Relaxed structures: amorphous SiO2/HfO2 with an oxide layer of 75% Ho and 25% Ga

Each slab has the added oxide between SiO2 below and HfO2 above. Learned potentials melted, quenched and relaxed it. DFT then relaxed only its middle, for up to 12 steps.

A slab (Ga2Hf24Ho6O108Si24), relaxed in r2SCAN:
164
Lattice="10.5 0 0 0 10.5 0 0 0 29" pbc="T T F"
O 3.771 7.743 5.213
O 9.585 5.311 5.317
O 9.465 2.635 5.44
O 9.933 0.17 5.491
O 1.26 6.575 5.49
O 5.697 9.625 5.494
O 1.648 9.165 5.591
O 7.476 1.032 5.854
Si 2.315 7.725 5.91
O 9.752 8.157 5.87
O 6.062 6.858 5.984
Si 5.131 8.196 6
Si 10.224 6.617 6.055
Si 9.016 1.282 6.208
O 4.958 1.707 6.191
Si 9.757 3.975 6.245
Si 0.182 9.459 6.207
Si 6.038 0.501 6.317
O 5.662 4.224 6.559
O 0.708 3.971 6.962
Si 4.71 3.021 7.129
O 3.136 3.356 7.157
Si 5.891 5.716 7.159
O 8.655 4.036 7.434
O 2.402 7.455 7.52
O 9.818 6.382 7.626
O 4.741 8.423 7.571
O 9.345 1.273 7.828
O 0.458 9.829 7.783
O 6.136 0.165 7.877
Si 1.774 3.389 8.027
O 4.539 5.926 8.05
O 7.151 5.95 8.148
Si 8.667 5.42 8.267
Si 3.788 7.325 8.327
O 1.317 1.88 8.458
Si 0.189 0.711 8.617
O 5.104 2.772 8.673
Si 5.927 1.369 9.063
O 1.567 4.306 9.352
O 7.307 1.839 9.672
O 9.365 5.033 9.706
O 3.77 7.597 9.869
O 0.028 0.416 10.194
Si 0.429 5.076 10.267
O 5.026 0.884 10.398
O 0.906 6.558 10.553
Si 4.327 7.705 11.351
O 5.955 7.397 11.535
Si 9.9 0.36 11.709
Ho 7.34 1.831 11.704
O 0.377 4.275 11.731
O 4.009 9.288 11.658
O 8.362 10.473 11.702
Si 4.401 0.324 11.77
O 8.751 7.246 11.806
Ho 0.297 7.774 12.119
O 9.725 1.97 12.279
O 3.464 6.768 12.274
Si 7.322 7.386 12.409
O 6.69 3.758 12.476
O 3.325 1.2 12.571
O 0.301 9.912 12.634
O 5.755 0.35 12.77
Si 0.113 3.216 12.898
O 7.249 8.669 13.424
O 1.436 2.63 13.595
Si 6.474 4.65 13.739
O 7.249 6.176 13.662
Si 6.01 9.613 13.794
Si 2.648 1.617 14.036
O 9.728 3.939 14.086
O 1.158 7.551 14.092
O 4.738 8.689 14.184
O 5.007 5.015 14.293
Ho 3.179 6.821 14.31
O 2.132 0.338 14.872
O 3.677 2.413 15.004
O 7.293 4.002 15.053
O 6.457 10.282 15.229
Ga 7.718 6.772 15.448
Ho 0.871 9.243 15.416
Si 8.895 4.026 15.47
O 8.868 8.149 15.73
Ga 8.03 9.726 16.046
O 9.527 0.221 16.095
Ho 4.471 3.993 16.098
O 2.882 5.479 16.085
O 9.018 5.551 16.192
O 2.819 8.163 16.177
O 6.11 6.931 16.328
Ho 4.884 8.893 16.33
O 9.366 3.004 16.583
Hf 2.578 6.689 17.622
O 7.007 9.708 17.647
Hf 9.777 1.34 17.706
O 0.689 7.863 17.697
O 6.446 4.309 17.778
O 1.093 10.481 17.771
O 4.381 2.39 17.95
O 4.238 10.366 17.884
O 1.014 2.493 17.98
Hf 9.734 6.462 18.043
O 4.419 7.686 18.106
O 7.768 1.831 18.159
Hf 2.607 1.216 18.35
O 7.85 7.179 18.303
Hf 6.005 0.984 18.382
O 3.995 5.268 18.396
O 1.084 5.443 18.445
Hf 5.976 6.289 18.386
O 9.413 10.155 19.125
O 9.287 4.875 19.204
Hf 7.69 3.627 19.336
Hf 0.773 9.131 19.371
Hf 0.639 3.769 19.471
Hf 4.55 3.771 19.528
Hf 7.796 8.906 19.451
Hf 4.229 9.06 19.589
O 2.492 7.795 19.82
O 2.556 10.396 19.848
O 9.597 2.47 19.87
O 2.61 2.756 19.899
O 9.697 7.719 19.895
O 6.032 10.223 19.88
O 6.036 2.367 19.957
O 6.162 4.99 20.048
O 6.008 7.713 19.983
O 0.807 3.629 21.591
O 4.313 3.628 21.585
O 7.811 3.629 21.588
O 0.812 8.88 21.601
O 4.314 8.88 21.601
O 7.815 8.883 21.602
O 0.811 1.102 21.788
O 4.312 1.101 21.787
O 7.812 1.101 21.795
O 0.813 6.354 21.789
O 4.313 6.354 21.784
O 7.812 6.356 21.789
Hf 2.562 2.218 22.071
Hf 6.061 2.216 22.073
Hf 9.561 2.219 22.077
Hf 2.563 7.471 22.082
Hf 6.062 7.471 22.081
Hf 9.563 7.472 22.083
Hf 0.811 4.882 23.175
Hf 4.312 4.881 23.169
Hf 7.81 4.881 23.173
Hf 0.811 10.136 23.184
Hf 4.311 10.135 23.184
Hf 7.812 10.133 23.188
O 2.563 3.589 23.54
O 6.06 3.587 23.542
O 9.558 3.589 23.548
O 2.561 0.785 23.605
O 6.058 0.782 23.609
O 9.563 0.784 23.609
O 2.563 6.029 23.602
O 6.059 6.028 23.602
O 9.561 6.029 23.603
O 2.562 8.841 23.555
O 6.063 8.839 23.557
O 9.564 8.841 23.558

A slab (Ga2Hf24Ho6O108Si24), relaxed in r2SCAN:
164
Lattice="10.5 0 0 0 10.5 0 0 0 29" pbc="T T F"
O 0.125 0.099 5.401
O 0.422 7.996 5.459
O 2.744 9.601 5.608
O 8.546 9.056 5.705
O 8.246 1.367 5.826
Si 1.164 9.407 5.867
O 7.656 3.997 6.01
O 8.871 6.288 5.968
Si 9.131 0.048 6.108
Si 9.46 7.758 6.189
O 6.388 6.367 6.545
O 4.395 0.877 6.558
O 4.925 8.612 6.623
Si 7.702 5.45 6.744
Si 7.792 2.586 6.815
Si 3.871 9.848 6.793
O 3.899 6.18 7.265
Si 5.206 7.167 7.306
O 3.931 3.467 7.369
O 6.352 2.299 7.469
O 1.158 9.436 7.479
Si 4.771 2.083 7.601
O 9.299 10.493 7.737
O 9.624 7.905 7.824
O 8.867 2.793 8.026
Si 3.706 4.853 8.201
O 7.91 5.144 8.35
Si 10.282 9.322 8.285
O 3.472 9.816 8.381
O 2.251 5.004 8.9
O 5.641 7.363 8.871
O 4.45 1.598 9.114
Si 8.786 3.986 9.137
O 10.215 4.766 9.184
O 4.799 4.916 9.411
Si 4.102 0.107 9.633
Si 1.024 5.466 9.861
O 10.398 9.555 9.87
O 5.397 9.775 10.141
O 1.352 7.016 10.17
Si 5.762 8.218 10.221
O 8.254 3.413 10.557
Si 4.948 5.673 10.829
O 3.014 0 10.864
O 8.571 0.859 10.862
O 7.213 8 10.874
Si 9.99 0.125 11.02
O 0.697 1.247 11.022
O 4.58 7.334 11.027
O 6.491 5.546 11.276
O 3.001 2.591 11.444
O 0.857 4.831 11.392
O 9.136 6.256 11.58
Si 2.195 1.2 11.674
Si 8.079 2.211 11.693
Si 7.597 6.661 11.746
O 3.803 5.121 11.801
Ho 2.335 8.07 11.816
O 6.525 2.077 12.188
Si 10.46 5.728 12.43
O 10.048 9.707 12.373
Si 3.378 3.744 12.539
O 9.003 2.344 12.996
O 0.846 6.998 12.964
O 1.971 0.918 13.214
O 7.258 6.977 13.269
O 4.671 3.383 13.478
Si 5.68 2.052 13.616
O 2.249 4.034 13.604
O 9.977 4.816 13.655
O 3.324 8.572 13.682
Si 9.326 9.858 13.845
Ho 0.568 2.635 13.942
O 7.842 10.465 13.932
O 4.763 0.824 13.988
O 9.218 8.317 14.491
O 10.122 0.49 14.698
Si 7.779 7.479 14.719
O 6.643 2.472 14.873
Hf 4.502 7.584 15.034
Ho 2.97 0.266 15.16
Hf 8.35 1.511 15.192
O 2.917 6.349 15.192
Ho 1.014 7.384 15.21
O 6.548 8.368 15.243
Ho 3.595 4.37 15.514
Ga 9.359 4.784 15.469
O 2.035 2.331 15.629
O 9.666 2.979 15.611
O 5.395 5.835 15.579
O 8.1 6.123 15.573
O 1.412 9.368 15.774
O 0.414 5.455 16.114
O 4.317 8.503 16.717
O 7.811 0.838 17.078
O 5.104 3.885 17.248
O 5.166 0.88 17.293
Hf 6.515 5.694 17.3
O 10.2 7.745 17.302
Ho 6.29 9.447 17.314
O 2.53 0.544 17.437
O 7.755 4.073 17.352
O 2.486 4.267 17.441
Hf 1.323 2.385 17.549
O 2.101 7.499 17.649
O 7.294 7.529 17.622
O 0.005 0.86 17.779
Hf 6.383 2.419 17.804
Hf 1.051 9.406 17.792
Hf 0.975 5.782 18.015
O 10.487 3.707 18.337
O 4.872 6.049 18.576
Hf 3.887 0.629 18.937
Hf 3.706 7.724 18.855
Hf 8.88 7.654 18.882
Hf 8.911 0.53 18.966
Hf 3.854 4.193 18.958
Ga 8.873 4.319 19.093
O 4.91 9.356 19.059
O 10.084 9.352 19.239
O 2.457 2.404 19.297
O 5.048 2.433 19.325
O 10.018 6 19.284
O 7.598 9.531 19.26
O 7.836 2.342 19.352
O 7.554 5.725 19.366
O 2.39 9.417 19.392
O 2.486 5.805 19.475
O 3.569 0.642 21.038
O 8.821 0.643 21.05
O 3.569 4.149 21.043
O 3.569 7.641 21.04
O 8.822 7.64 21.05
O 8.821 4.145 21.051
O 1.042 0.641 21.236
O 6.294 0.643 21.24
O 1.04 4.145 21.23
O 6.295 4.144 21.24
O 1.039 7.639 21.236
O 6.293 7.643 21.243
Hf 2.159 2.394 21.518
Hf 7.412 2.393 21.531
Hf 2.16 5.893 21.523
Hf 7.411 5.895 21.534
Hf 2.157 9.391 21.52
Hf 7.409 9.393 21.532
Hf 4.82 0.641 22.625
Hf 10.077 0.641 22.631
Hf 4.823 4.143 22.628
Hf 10.077 4.142 22.632
Hf 4.819 7.642 22.629
Hf 10.075 7.64 22.634
O 0.724 2.395 23.047
O 3.527 2.394 22.992
O 8.781 2.393 23.005
O 3.525 5.901 23.001
O 8.779 5.898 23.011
O 3.526 9.394 22.993
O 8.782 9.394 23.003
O 5.968 2.393 23.052
O 0.723 5.888 23.054
O 5.967 5.891 23.056
O 0.725 9.389 23.053
O 5.968 9.393 23.056

A slab (Ga2Hf24Ho6O108Si24), relaxed in r2SCAN:
164
Lattice="10.5 0 0 0 10.5 0 0 0 29" pbc="T T F"
O 7.008 1.477 5.346
O 7.602 4.289 5.379
O 7.91 9.407 5.431
O 3.692 1.853 5.546
O 3.615 4.779 5.647
O 8.846 6.849 5.604
O 2.352 7.379 5.722
O 5.194 10.15 5.75
O 0.074 8.82 5.954
O 2.514 9.981 6.048
Si 6.789 10.482 5.99
Si 7.038 2.917 6.116
Si 9.007 8.393 6.157
Si 3.836 0.393 6.3
Si 3.943 3.288 6.301
Si 7.943 5.652 6.251
Si 1.629 8.667 6.442
Si 2.973 6.073 6.469
O 6.534 6.389 6.564
O 5.534 3.272 6.656
O 1.665 5.462 7.22
O 8.116 2.613 7.282
O 2.869 3.189 7.53
O 4.109 6.675 7.475
O 8.678 5.124 7.615
O 6.96 10.434 7.611
O 0.127 3.354 7.834
O 8.649 8.45 7.755
O 3.984 0.674 7.905
Si 5.672 6.67 7.895
Si 1.584 4.051 7.998
Si 9.042 3.619 8.13
O 1.655 8.47 8.069
Si 7.398 9.168 8.531
O 6.181 8.06 8.59
O 5.913 5.393 8.863
Si 1.145 9.168 9.43
Si 3.632 0.543 9.482
O 10.34 10.153 9.461
O 1.654 4.363 9.627
O 8.945 3.872 9.667
O 2.379 10.108 9.818
O 3.258 2.046 9.954
O 7.827 9.611 10.003
Si 9.091 0.049 10.427
O 8.698 1.594 10.371
O 0.874 7.902 10.368
O 4.785 0.065 10.543
Si 5.963 4.92 10.461
O 4.483 4.267 10.658
O 7.04 3.841 11.039
Si 8.583 3.105 11.066
Si 3.771 2.952 11.168
Si 1.21 4.403 11.165
O 5.95 6.189 11.502
O 10.271 3.842 11.624
Si 0.496 7.222 11.771
O 1.408 5.856 11.871
O 2.347 3.39 11.957
O 9.46 6.722 11.951
O 9.325 10.204 11.984
Si 4.52 0.444 12.136
O 4.659 2.095 12.205
O 3.082 0.095 12.712
O 8.566 2.658 12.723
O 0.622 8.36 12.911
Si 6.035 6.226 13.131
O 5.669 10.267 13.068
Ga 9.45 1.124 13.24
Ho 8.723 8.358 13.175
O 6.42 7.862 13.508
O 0.729 1.034 13.622
Ga 1.851 2.474 13.648
Ho 9.488 4.813 13.629
O 7.354 5.5 13.674
O 4.804 5.828 14.063
Si 5.516 9.094 14.193
Ho 1.911 9.523 14.201
O 0.863 3.844 14.4
O 8.517 10.498 14.402
O 4.048 8.664 14.613
O 9.248 7.024 14.757
O 3.019 2.479 15.083
O 1.777 7.503 15.14
O 8.67 4.133 15.534
O 6.381 9.592 15.484
Si 7.468 0.276 15.611
O 6.869 1.796 15.629
Ho 3.628 6.631 15.735
Ho 7.321 5.875 15.943
O 0.367 9.569 16.11
Hf 0.113 7.511 16.165
Hf 1.519 3.396 16.344
O 10.323 2.148 16.396
Ho 4.875 2.615 16.405
O 0.727 5.452 16.519
O 5.586 7.028 16.738
Hf 8.431 2.74 16.855
O 8.272 0.322 17.041
O 3.423 4.315 17.056
O 6.551 4.114 17.238
O 8.75 6.844 17.26
O 2.038 1.493 17.465
Hf 0.29 0.469 17.609
O 4.713 0.879 17.551
O 3.256 7.599 17.751
O 8.971 4.049 18.308
O 0.324 7.609 18.255
O 1.216 3.734 18.432
Hf 0.082 5.41 18.415
Hf 5.225 7.629 18.59
O 6.798 9.035 18.809
Hf 3.323 0.709 18.88
O 9.507 1.453 18.876
O 1.576 9.96 18.896
Hf 7.783 0.465 19.143
O 7.008 2.321 19.088
Hf 3.006 4.423 19.107
O 6.764 6.361 19.132
Hf 8.411 7.729 19.051
Hf 7.26 4.367 19.203
Hf 2.093 8.001 19.252
O 3.854 2.584 19.593
O 1.664 5.954 19.558
O 4.287 5.967 19.611
O 4.054 9.294 19.59
O 9.251 9.482 19.629
O 9.207 5.993 19.779
O 2.852 0.729 21.262
O 8.102 0.712 21.261
O 2.853 4.223 21.255
O 8.102 4.213 21.256
O 2.852 7.731 21.258
O 8.102 7.715 21.259
O 0.131 0.722 21.457
O 5.381 0.72 21.454
O 0.131 4.22 21.457
O 5.381 4.22 21.451
O 0.129 7.725 21.458
O 5.381 7.723 21.453
Hf 4.266 2.471 21.74
Hf 9.517 2.469 21.742
Hf 4.269 5.972 21.736
Hf 9.519 5.969 21.742
Hf 4.265 9.472 21.744
Hf 9.515 9.472 21.745
Hf 1.602 0.725 22.848
Hf 6.851 0.715 22.845
Hf 1.607 4.222 22.843
Hf 6.854 4.215 22.841
Hf 1.604 7.725 22.845
Hf 6.852 7.715 22.844
O 2.9 2.478 23.217
O 8.146 2.464 23.213
O 2.902 5.975 23.209
O 8.151 5.959 23.214
O 2.897 9.476 23.218
O 8.146 9.46 23.219
O 0.456 2.474 23.273
O 5.705 2.468 23.268
O 0.462 5.974 23.268
O 5.709 5.969 23.265
O 0.455 9.477 23.274
O 5.704 9.468 23.271

A slab (Ga2Hf24Ho6O108Si24), relaxed in r2SCAN:
164
Lattice="10.5 0 0 0 10.5 0 0 0 29" pbc="T T F"
O 0.666 5.363 5.149
O 9.705 2.914 5.231
O 2.442 7.147 5.519
O 4.953 0.424 5.59
O 10.183 0.298 5.658
O 7.594 1.298 5.669
O 0.193 8.203 5.755
O 2.316 9.972 5.756
Si 9.18 1.547 6.008
Si 10.303 4.247 5.965
O 4.221 5.457 5.997
Si 0.956 6.766 5.973
O 5.508 2.968 6.125
O 4.506 8.368 6.218
Si 0.749 9.684 6.221
Si 6.073 1.426 6.272
O 6.653 5.391 6.263
Si 3.874 9.891 6.293
O 9.153 5.271 6.424
Si 3.725 6.947 6.455
Si 5.353 4.503 6.642
O 0.578 3.699 7.286
Si 7.882 5.614 7.268
O 9.308 1.839 7.606
O 0.909 6.389 7.572
O 6.154 0.969 7.838
O 7.91 7.113 7.919
O 0.769 9.697 7.855
O 3.804 10.355 7.857
O 3.369 6.848 8.051
O 5.13 4.514 8.263
Si 10.492 2.656 8.382
O 7.689 4.542 8.489
Si 4.909 0.551 8.806
O 1.204 1.643 8.759
Si 2.011 6.292 8.757
O 4.096 2.172 9.017
Si 0.755 0.135 9.174
O 2.633 4.704 9.187
Si 3.978 3.749 9.296
Si 7.259 7.553 9.329
O 7.166 9.096 9.495
Si 6.385 4.892 9.619
O 6.056 6.492 9.565
O 10.177 3.324 9.811
O 9.845 0.225 9.897
O 1.529 7.12 10
O 1.8 9.869 10.137
O 5.094 0.101 10.319
O 5.094 4.161 10.474
O 8.312 7.154 10.606
Si 1.609 8.476 10.912
Ho 8.72 9.418 11.013
O 7.281 4.796 11.122
Si 10.477 3.73 11.344
O 9.858 5.23 11.349
Si 8.435 5.878 11.623
O 6.261 2.036 11.666
O 3.008 8.399 11.711
Si 5.595 0.574 11.826
O 0.232 8.367 11.77
O 1.52 3.903 11.869
O 6.917 10.123 12.201
O 9.734 2.734 12.366
Ga 6.143 3.655 12.355
O 3.002 6 12.738
O 4.578 0.369 13.021
Si 1.907 4.871 13.141
Si 3.092 7.594 13.087
O 8.352 6.4 13.16
O 8.852 9.126 13.249
O 5.293 4.558 13.525
O 0.557 5.608 13.642
Hf 10.192 7.598 13.743
Si 7.691 10.147 13.709
O 8.241 1.158 13.824
Si 8.964 2.578 13.813
O 7.878 3.805 13.831
O 4.44 7.802 13.914
O 1.76 8.038 13.936
O 2.466 4.243 14.542
Ga 7.979 5.462 14.766
Ho 4.676 9.776 14.869
O 6.793 9.776 14.933
Ho 4.385 5.652 15.005
O 9.934 2.609 15.07
O 10.246 8.571 15.378
O 2.764 10.313 15.606
Ho 0.638 4.207 15.693
O 9.521 5.897 15.689
O 6.474 5.975 15.674
Hf 1.613 8.748 15.958
O 3.047 7.19 16.136
O 1.173 2.597 17.234
Ho 9.779 1.308 17.38
O 4.764 2.342 17.441
O 7.842 2.424 17.444
O 4.448 5.061 17.399
O 0.979 10.213 17.436
O 4.817 10.217 17.39
Ho 2.854 1.141 17.488
O 1.096 5.187 17.612
O 1.032 7.625 17.62
O 8.037 10.39 17.575
O 8.156 5.019 17.674
Hf 6.386 6.137 17.713
Hf 9.704 6.412 17.942
Hf 6.364 1.153 17.95
Hf 2.894 6.484 18.029
O 7.818 7.533 17.988
O 4.961 7.463 18.258
Hf 4.559 3.653 19.045
O 9.868 2.642 19.134
Hf 8.085 3.632 19.11
Hf 1.13 3.695 19.068
Hf 1.016 9.096 19.133
Hf 4.47 9.185 19.121
Hf 8.237 9.188 19.109
O 2.839 2.627 19.238
O 9.843 7.899 19.351
O 2.779 7.967 19.357
O 6.309 2.476 19.492
O 6.275 5.078 19.486
O 2.841 10.436 19.453
O 2.877 5.117 19.576
O 9.85 5.172 19.566
O 6.33 10.168 19.559
O 9.857 10.42 19.555
O 1.081 3.976 21.235
O 4.584 3.973 21.23
O 8.082 3.977 21.229
O 1.089 9.226 21.216
O 4.584 9.225 21.227
O 8.083 9.227 21.22
O 1.087 1.256 21.413
O 4.588 1.252 21.426
O 8.085 1.255 21.421
O 1.089 6.501 21.419
O 4.586 6.501 21.42
O 8.086 6.504 21.418
Hf 2.836 0.138 21.705
Hf 6.337 0.139 21.711
Hf 9.836 0.142 21.699
Hf 2.837 5.385 21.713
Hf 6.336 5.387 21.709
Hf 9.835 5.389 21.714
Hf 1.085 2.721 22.815
Hf 4.587 2.724 22.815
Hf 8.086 2.726 22.813
Hf 1.089 7.978 22.803
Hf 4.588 7.972 22.81
Hf 8.087 7.977 22.805
O 2.832 1.575 23.234
O 6.339 1.576 23.241
O 9.838 1.577 23.231
O 2.836 4.018 23.189
O 6.334 4.018 23.184
O 9.829 4.021 23.191
O 2.839 6.827 23.235
O 6.337 6.826 23.233
O 9.838 6.832 23.233
O 2.831 9.27 23.18
O 6.339 9.267 23.183
O 9.837 9.272 23.17

A slab (Ga2Hf24Ho6O108Si24), relaxed in r2SCAN:
164
Lattice="10.5 0 0 0 10.5 0 0 0 29" pbc="T T F"
O 9.567 7.525 5.119
O 6.724 8.22 5.097
O 1.742 6.793 5.574
O 4.538 7.1 5.618
Si 8.147 7.855 5.886
Si 5.357 8.448 6.035
Si 0.199 6.823 6.097
O 7.968 3.675 6.267
O 10.166 5.298 6.346
Si 3.17 6.574 6.346
O 4.016 9.436 6.377
O 5.403 3.307 6.547
O 6.979 1.038 6.559
O 3.407 5.007 6.598
O 7.877 6.436 6.731
O 8.493 9.266 6.668
Si 6.842 2.643 6.895
Si 8.683 5.002 6.952
O 6.141 8.973 7.392
Si 7.304 10.127 7.38
Si 4.506 4.257 7.514
O 0.11 7.643 7.499
O 3.148 7.397 7.751
Si 3.329 9.028 7.826
O 1.824 9.548 8.075
O 5.345 5.358 8.427
O 6.963 2.756 8.505
O 3.683 3.305 8.525
O 8.854 4.557 8.526
Si 0.592 8.653 8.662
O 7.638 0.006 8.907
O 4.172 9.455 9.142
O 10.077 9.801 9.146
O 9.391 1.949 9.152
Si 8.349 3.205 9.263
Si 9.046 0.41 9.622
Si 5.249 5.871 9.971
O 0.725 7.752 10.071
Si 3.908 3.242 10.155
O 6.777 6.115 10.412
O 4.376 7.171 10.354
Si 4.237 8.77 10.579
O 4.521 4.64 10.716
O 9.418 6.004 10.711
O 2.451 3.052 10.814
O 8.057 3.746 10.764
O 4.851 2.126 10.926
Si 8.012 5.344 11.13
O 8.986 0.394 11.212
O 2.928 9.279 11.343
O 5.587 9.288 11.283
Si 10.386 7.139 11.357
O 9.243 8.145 12.085
O 0.499 9.625 12.259
Si 2.267 2.652 12.37
O 2.076 1.085 12.5
Si 5.177 2.215 12.541
O 0.798 6.304 12.488
Si 9.356 9.923 12.486
Si 2.027 9.963 12.507
O 7.773 5.562 12.711
Si 5.992 9.763 12.753
O 1.045 3.573 12.883
O 7.598 9.684 12.873
O 6.439 3.002 13.029
O 5.266 0.668 13.148
O 3.738 2.875 13.22
Si 0.836 5.052 13.592
Ho 7.632 7.568 13.675
O 2.65 9.351 13.842
O 9.437 0.337 13.879
O 5.621 8.676 13.905
Ho 7.893 4.004 14.28
O 9.961 5.081 14.459
O 2.08 4.961 14.656
O 9.21 8.371 14.94
O 7.475 6.09 15.342
Ga 1.959 8.889 15.406
O 6.075 3.84 15.628
Hf 8.8 10.214 15.648
O 3.367 0.991 15.711
O 7.055 0.978 15.747
Ho 3.747 3.226 15.661
O 1.098 7.324 15.738
Ho 5.192 10.002 15.716
O 0.824 10.336 15.958
Ho 9.519 6.587 16.136
O 4.006 5.492 16.172
Ga 2.271 6.014 16.186
O 7.184 9.04 16.254
O 8.76 3.138 16.355
O 3.514 8.745 16.413
Si 1.956 0.929 16.525
Hf 5.883 5.769 16.555
O 1.601 2.505 16.667
Hf 6.979 2.508 16.948
O 4.92 2.521 17.519
O 9.085 0.005 17.823
O 1.606 5.324 17.778
O 5.672 7.341 17.834
Ho 0.03 3.692 17.852
O 9.08 5.318 17.901
O 2.128 0.171 17.996
O 9.056 7.901 17.954
O 5.39 9.949 18.009
O 5.921 4.74 18.21
O 1.81 8.004 18.284
Hf 7.131 8.925 18.316
Hf 3.698 8.924 18.5
Hf 0.129 8.984 18.572
O 7.287 2.221 18.993
O 0.119 2.111 19.309
Hf 5.188 3.088 19.427
Hf 1.773 6.346 19.605
Hf 8.833 1.049 19.657
Hf 5.582 6.212 19.684
Hf 8.901 6.216 19.66
O 3.753 7.242 19.664
Hf 1.967 1.135 19.795
O 3.458 2.295 19.764
O 7.242 7.444 19.779
O 0.088 7.474 19.945
O 7.543 10.058 20.007
O 4.112 4.718 20.095
O 0.243 4.928 20.055
O 3.33 10.031 20.124
O 0.164 10.205 20.119
O 7.246 4.909 20.232
O 1.973 0.827 21.78
O 5.485 0.829 21.777
O 8.978 0.834 21.777
O 1.982 6.077 21.772
O 5.477 6.079 21.774
O 8.977 6.082 21.772
O 1.979 3.548 21.968
O 5.478 3.55 21.965
O 8.978 3.555 21.972
O 1.976 8.8 21.969
O 5.477 8.801 21.974
O 8.977 8.805 21.968
Hf 0.229 4.666 22.255
Hf 3.728 4.666 22.255
Hf 7.227 4.668 22.255
Hf 0.227 9.92 22.261
Hf 3.727 9.914 22.26
Hf 7.227 9.92 22.262
Hf 1.977 2.081 23.363
Hf 5.479 2.082 23.359
Hf 8.978 2.082 23.363
Hf 1.976 7.327 23.358
Hf 5.476 7.329 23.361
Hf 8.976 7.332 23.357
O 0.225 0.786 23.738
O 3.73 0.785 23.729
O 7.232 0.787 23.737
O 0.23 6.036 23.726
O 3.728 6.033 23.73
O 7.226 6.036 23.729
O 0.229 3.229 23.786
O 3.728 3.227 23.785
O 7.225 3.23 23.784
O 0.225 8.477 23.785
O 3.724 8.476 23.788
O 7.228 8.478 23.787

A slab (Ga2Hf24Ho6O108Si24), relaxed in r2SCAN:
164
Lattice="10.5 0 0 0 10.5 0 0 0 29" pbc="T T F"
O 8.241 4.316 5.141
O 5.349 4.508 5.273
O 0.232 5.026 5.26
O 10.277 2.437 5.662
O 2.716 5.594 5.674
O 0.695 7.567 5.73
Si 9.689 3.949 5.846
O 0.072 10.287 5.909
Si 6.854 4.629 5.955
O 8.18 1.117 6.103
Si 1.188 6.043 6.078
O 2.595 9.152 6.089
Si 3.985 4.705 6.199
O 5.634 1.477 6.322
O 3.477 3.138 6.437
Si 0.996 9.025 6.397
Si 9.772 1.103 6.46
O 6.851 6.189 6.465
O 5.046 8.304 6.902
Si 7.044 1.832 7.017
Si 4.295 1.884 7.134
O 6.988 3.467 7.107
Si 3.743 9.258 7.238
O 4.532 5.652 7.449
Si 5.669 6.847 7.405
O 3.729 0.395 7.452
O 9.613 4.097 7.473
O 0.929 5.877 7.689
O 0.747 9.041 8.008
O 9.845 1.242 8.112
O 7.288 1.22 8.513
O 4.702 2.615 8.519
Si 10.188 5.199 8.512
O 3.22 8.6 8.632
O 8.946 6.193 8.796
O 6.398 7.083 8.83
O 8.374 9.149 8.828
Si 8.633 0.373 9.028
Si 1.737 8.658 9.206
Si 7.982 7.519 9.251
O 10.399 4.455 9.916
Si 4.252 2.828 10.028
O 4.022 4.422 10.193
O 2.925 1.885 10.268
O 9.033 0.627 10.569
O 1.319 8.434 10.645
O 7.793 3.781 10.774
O 5.49 2.344 10.925
O 7.978 7.513 10.893
Si 9.339 4.133 11.157
O 4.791 6.824 11.312
Si 4.386 5.285 11.54
O 0.923 0.719 11.733
Si 2.469 1.308 11.723
O 9.963 2.82 11.848
Si 6.564 3.254 11.768
Si 9.813 1.21 11.925
O 9.334 5.466 12.062
Ga 6.162 7.623 12.148
O 3.279 10.441 12.068
O 5.697 4.577 12.203
Si 8.811 6.974 12.349
O 3.002 5.129 12.389
O 5.718 9.34 12.51
O 2.864 2.454 12.753
O 9.995 7.882 12.864
Ho 1.339 9.001 12.909
O 7.084 2.374 12.952
Si 4.273 9.678 13.185
O 9.245 0.61 13.288
O 7.466 7.053 13.254
Si 2.781 3.927 13.46
O 3.328 8.477 13.652
O 1.279 3.889 14.084
Ho 6.82 0.771 14.313
O 4.652 0.177 14.413
O 3.854 4.099 14.604
O 1.3 10.323 14.566
O 9.234 3.435 14.869
Si 0.233 3.673 15.316
O 7.913 9.569 15.285
Ho 9.907 0.231 15.457
O 7.953 5.887 15.77
O 6.852 2.228 15.939
Ho 2.968 0.125 15.964
O 0.658 2.281 16.14
Hf 7.87 3.98 16.238
Hf 8.41 7.791 16.152
O 0.615 4.957 16.256
O 10.235 8.749 16.277
Ho 2.82 3.834 16.404
O 3.646 1.949 16.644
O 7.155 7.832 17.688
O 1.468 0.141 17.785
O 9.225 3.71 17.828
O 4.05 10.068 17.809
O 9.432 0.383 17.903
Ho 5.538 2.063 17.857
O 6.627 4.103 17.903
O 9.508 7.094 17.989
O 1.576 7.191 17.984
O 6.635 0.156 18.068
O 4.104 4.144 18.053
O 4.597 7.081 18.211
Hf 0.331 1.908 18.34
O 1.421 3.674 18.263
Hf 0.389 5.506 18.314
Hf 0.369 8.88 18.258
Hf 5.633 8.951 18.481
Ga 5.441 5.441 18.648
Hf 2.967 0.15 19.514
Hf 8.087 0.341 19.494
O 7.076 2.115 19.615
Hf 8.085 3.832 19.571
Hf 2.986 7.183 19.561
Hf 8.198 7.32 19.575
Hf 2.92 3.652 19.672
O 7.013 5.686 19.719
O 1.843 8.956 19.739
O 1.76 1.788 19.769
O 1.82 5.508 19.807
O 4.272 1.936 19.863
O 9.612 8.976 19.889
O 9.579 2.054 19.968
O 9.585 5.427 19.968
O 7.052 8.989 19.966
O 4.294 5.416 20.143
O 4.346 8.986 20.081
O 3.187 0.228 21.681
O 8.437 0.23 21.683
O 3.189 3.734 21.682
O 8.438 3.728 21.683
O 3.188 7.229 21.682
O 8.437 7.231 21.682
O 0.464 0.227 21.879
O 5.717 0.23 21.879
O 0.468 3.729 21.878
O 5.717 3.729 21.88
O 0.466 7.225 21.879
O 5.716 7.231 21.878
Hf 4.605 1.978 22.163
Hf 9.853 1.979 22.165
Hf 4.603 5.48 22.166
Hf 9.853 5.476 22.166
Hf 4.603 8.98 22.164
Hf 9.852 8.976 22.165
Hf 1.939 0.227 23.266
Hf 7.191 0.229 23.27
Hf 1.941 3.728 23.269
Hf 7.19 3.728 23.269
Hf 1.94 7.226 23.269
Hf 7.189 7.229 23.268
O 3.237 1.98 23.634
O 8.487 1.982 23.64
O 3.236 5.482 23.641
O 8.484 5.48 23.637
O 3.237 8.979 23.639
O 8.488 8.979 23.641
O 0.795 1.979 23.692
O 6.045 1.978 23.694
O 0.794 5.477 23.695
O 6.043 5.48 23.693
O 0.796 8.977 23.689
O 6.046 8.981 23.692
